Relaxed structures: Pt3Sn(111) on ZrSiO4(100) (zircon structure)

The metal film is strained to fit the substrate, and the learned potential PET-MAD placed it. DFT then relaxed the substrate's upper half and the film's two nearest planes, with the rest of the film rigid.

The strained film alone (48 Pt and 16 Sn atoms), relaxed in r2SCAN+rVV10:
64
Lattice="5.9825 0 0 0 19.8221 0 0 0 28.8323" pbc="T T F"
Sn 4.545 3.302 16.37
Sn 1.562 8.242 16.378
Sn 4.55 13.214 16.366
Sn 1.548 18.167 16.368
Pt 3.086 0.671 16.573
Pt 0.04 0.924 16.56
Pt 1.735 3.292 16.564
Pt 0.112 5.64 16.579
Pt 3.053 5.866 16.557
Pt 4.732 8.25 16.556
Pt 3.083 10.578 16.577
Pt 0.036 10.841 16.562
Pt 1.734 13.202 16.565
Pt 0.102 15.549 16.576
Pt 3.044 15.78 16.559
Pt 4.721 18.167 16.568
Pt 1.557 0.028 18.748
Sn 4.627 0.028 18.721
Pt 0.132 2.573 18.748
Sn 1.641 4.982 18.719
Pt 3.101 7.529 18.74
Pt 1.55 9.944 18.749
Sn 4.627 9.934 18.715
Pt 3.157 12.37 18.75
Pt 0.131 12.485 18.749
Sn 1.638 14.895 18.719
Pt 3.118 17.437 18.744
Pt 3.156 2.458 18.752
Pt 4.552 4.983 18.751
Pt 0.153 7.416 18.758
Pt 4.549 14.894 18.75
Pt 0.162 17.326 18.753
Sn 1.611 1.731 20.967
Pt 4.602 1.731 20.967
Pt 0.116 4.209 20.967
Pt 3.107 4.209 20.967
Pt 1.611 6.687 20.967
Sn 4.602 6.687 20.967
Pt 0.116 9.165 20.967
Pt 3.107 9.165 20.967
Sn 1.611 11.642 20.967
Pt 4.602 11.642 20.967
Pt 0.116 14.12 20.967
Pt 3.107 14.12 20.967
Pt 1.611 16.598 20.967
Sn 4.602 16.598 20.967
Pt 0.116 19.076 20.967
Pt 3.107 19.076 20.967
Pt 0.115 0.905 23.282
Pt 3.107 0.905 23.282
Pt 1.611 3.383 23.282
Sn 4.602 3.383 23.282
Pt 0.116 5.861 23.282
Pt 3.107 5.861 23.282
Sn 1.611 8.338 23.282
Pt 4.602 8.338 23.282
Pt 0.115 10.816 23.282
Pt 3.107 10.816 23.282
Pt 1.611 13.294 23.282
Sn 4.602 13.294 23.282
Pt 0.116 15.772 23.282
Pt 3.107 15.772 23.282
Sn 1.611 18.25 23.282
Pt 4.602 18.25 23.282

The substrate's slab alone (72 O, 18 Si and 18 Zr atoms), relaxed in r2SCAN+rVV10:
108
Lattice="5.9825 0 0 0 19.8221 0 0 0 28.8323" pbc="T T F"
O 2.499 1.651 5.501
O 3.483 4.954 5.5
O 2.499 8.258 5.501
O 3.483 11.562 5.5
O 2.499 14.865 5.501
O 3.483 18.169 5.5
O 4.843 0.46 6.547
O 4.842 2.841 6.546
O 1.14 3.763 6.546
O 1.141 6.144 6.547
O 4.843 7.068 6.547
O 4.842 9.449 6.546
O 1.14 10.371 6.546
O 1.141 12.751 6.547
O 4.843 13.675 6.547
O 4.842 16.056 6.546
O 1.14 16.978 6.546
O 1.141 19.358 6.547
Si 3.704 1.65 6.563
Si 2.279 4.953 6.563
Si 3.704 8.258 6.563
Si 2.279 11.56 6.563
Si 3.704 14.865 6.563
Si 2.279 18.168 6.563
Zr 0.819 1.65 6.723
Zr 5.163 4.954 6.722
Zr 0.819 8.258 6.723
Zr 5.163 11.561 6.722
Zr 0.819 14.865 6.723
Zr 5.163 18.168 6.722
O 2.723 1.651 7.91
O 3.261 4.954 7.909
O 2.723 8.258 7.91
O 3.261 11.562 7.909
O 2.723 14.866 7.91
O 3.261 18.169 7.909
O 0.336 1.653 8.768
O 5.646 4.955 8.768
O 0.336 8.26 8.768
O 5.646 11.562 8.768
O 0.336 14.867 8.768
O 5.646 18.169 8.768
O 4.164 0.433 9.986
Zr 2.243 1.652 9.986
Si 5.235 1.652 9.986
O 4.164 2.87 9.986
O 1.819 3.737 9.986
Si 0.748 4.956 9.986
Zr 3.739 4.955 9.986
O 1.819 6.174 9.986
O 4.164 7.041 9.986
Zr 2.243 8.259 9.986
Si 5.235 8.259 9.986
O 4.164 9.478 9.986
O 1.819 10.345 9.986
Si 0.748 11.563 9.986
Zr 3.739 11.563 9.986
O 1.819 12.781 9.986
O 4.164 13.648 9.986
Zr 2.243 14.867 9.986
Si 5.235 14.867 9.986
O 4.164 16.085 9.986
O 1.819 16.952 9.986
Si 0.748 18.17 9.986
Zr 3.739 18.17 9.986
O 1.819 19.389 9.986
O 0.337 1.652 11.204
O 5.645 4.956 11.204
O 0.337 8.259 11.204
O 5.645 11.563 11.204
O 0.337 14.866 11.204
O 5.645 18.171 11.204
O 2.724 1.651 12.06
O 3.259 4.956 12.06
O 2.724 8.259 12.06
O 3.259 11.564 12.06
O 2.724 14.866 12.06
O 3.259 18.171 12.06
Zr 0.819 1.65 13.249
Zr 5.164 4.953 13.25
Zr 0.819 8.257 13.249
Zr 5.164 11.56 13.25
Zr 0.819 14.864 13.249
Zr 5.164 18.167 13.25
O 4.842 0.46 13.425
Si 3.704 1.65 13.406
O 4.843 2.841 13.423
O 1.139 3.764 13.422
Si 2.279 4.953 13.407
O 1.141 6.144 13.424
O 4.842 7.067 13.425
Si 3.704 8.258 13.406
O 4.843 9.448 13.423
O 1.139 10.371 13.422
Si 2.279 11.56 13.407
O 1.141 12.751 13.424
O 4.842 13.674 13.425
Si 3.704 14.865 13.406
O 4.843 16.055 13.423
O 1.139 16.979 13.422
Si 2.279 18.168 13.407
O 1.141 19.359 13.424
O 2.499 1.65 14.469
O 3.484 4.95 14.47
O 2.499 8.257 14.469
O 3.484 11.558 14.47
O 2.499 14.864 14.469
O 3.484 18.165 14.47

The strained film alone (48 Pt and 16 Sn atoms), relaxed in r2SCAN+rVV10:
64
Lattice="5.9825 0 0 0 19.8221 0 0 0 28.8323" pbc="T T F"
Sn 4.881 3.265 16.729
Sn 1.89 8.22 16.729
Sn 4.881 13.176 16.729
Sn 1.89 18.131 16.729
Pt 0.373 0.764 16.918
Pt 3.405 0.769 16.918
Pt 1.885 3.266 16.924
Pt 0.414 5.724 16.918
Pt 3.364 5.72 16.918
Pt 4.877 8.221 16.924
Pt 0.373 10.675 16.918
Pt 3.405 10.68 16.918
Pt 1.885 13.177 16.924
Pt 0.414 15.635 16.918
Pt 3.364 15.631 16.918
Pt 4.877 18.132 16.924
Pt 1.89 0.005 19.102
Sn 4.88 0.003 19.073
Pt 0.373 2.488 19.1
Pt 3.404 2.49 19.099
Sn 1.889 4.959 19.073
Pt 4.881 4.96 19.102
Pt 0.413 7.446 19.099
Pt 3.364 7.444 19.1
Pt 1.89 9.915 19.102
Sn 4.88 9.914 19.073
Pt 0.373 12.399 19.1
Pt 3.404 12.401 19.099
Sn 1.889 14.87 19.073
Pt 4.881 14.871 19.102
Pt 0.413 17.357 19.099
Pt 3.364 17.355 19.1
Sn 1.89 1.706 21.316
Pt 4.881 1.706 21.316
Pt 0.394 4.184 21.316
Pt 3.385 4.184 21.316
Pt 1.89 6.662 21.316
Sn 4.881 6.662 21.316
Pt 0.394 9.139 21.316
Pt 3.385 9.139 21.316
Sn 1.89 11.617 21.316
Pt 4.881 11.617 21.316
Pt 0.394 14.095 21.316
Pt 3.385 14.095 21.316
Pt 1.89 16.573 21.316
Sn 4.881 16.573 21.316
Pt 0.394 19.05 21.316
Pt 3.385 19.05 21.316
Pt 0.394 0.88 23.631
Pt 3.385 0.88 23.631
Pt 1.89 3.358 23.631
Sn 4.881 3.358 23.631
Pt 0.394 5.836 23.631
Pt 3.385 5.836 23.631
Sn 1.89 8.313 23.631
Pt 4.881 8.313 23.631
Pt 0.394 10.791 23.631
Pt 3.385 10.791 23.631
Pt 1.89 13.269 23.631
Sn 4.881 13.269 23.631
Pt 0.394 15.747 23.631
Pt 3.385 15.747 23.631
Sn 1.89 18.224 23.631
Pt 4.881 18.224 23.631
